Relaxed crystal structures

CaU2O6 (Immm), relaxed in r2SCAN:
{"group": "Immm", "cell": {"a": 4.014, "b": 5.333, "c": 10.793}, "sites": [["Ca", "2a", 0, 0, 0], ["U", "4i", 0, 0, 0.3325], ["O", "4h", 0, 0.2333, 0.5], ["O", "8l", 0, 0.2587, 0.1772]]}

Na3B7O12 (P-1), relaxed in r2SCAN:
{"group": "P-1", "cell": {"a": 6.649, "b": 8.226, "c": 8.867, "alpha": 95.55, "beta": 100.54, "gamma": 99.5}, "sites": [["Na", "2i", 0.0514, 0.0811, 0.2882], ["Na", "2i", 0.2659, 0.2293, 0.9786], ["Na", "2i", 0.4322, 0.268, 0.6638], ["B", "2i", 0.0989, 0.731, 0.2463], ["B", "2i", 0.1586, 0.4504, 0.2936], ["B", "2i", 0.1881, 0.4947, 0.725], ["B", "2i", 0.2729, 0.8708, 0.0487], ["B", "2i", 0.2886, 0.8468, 0.527], ["B", "2i", 0.4021, 0.9538, 0.8086], ["B", "2i", 0.4888, 0.3052, 0.3061], ["O", "2i", 0.045, 0.5946, 0.6839], ["O", "2i", 0.0994, 0.8154, 0.1067], ["O", "2i", 0.1242, 0.3375, 0.7595], ["O", "2i", 0.1735, 0.8572, 0.3846], ["O", "2i", 0.219, 0.5979, 0.2433], ["O", "2i", 0.2396, 0.9221, 0.9052], ["O", "2i", 0.2756, 0.3315, 0.3165], ["O", "2i", 0.2837, 0.9614, 0.65], ["O", "2i", 0.3946, 0.5411, 0.7325], ["O", "2i", 0.4122, 0.7305, 0.5431], ["O", "2i", 0.4638, 0.1655, 0.1883], ["O", "2i", 0.4706, 0.8771, 0.1342]]}
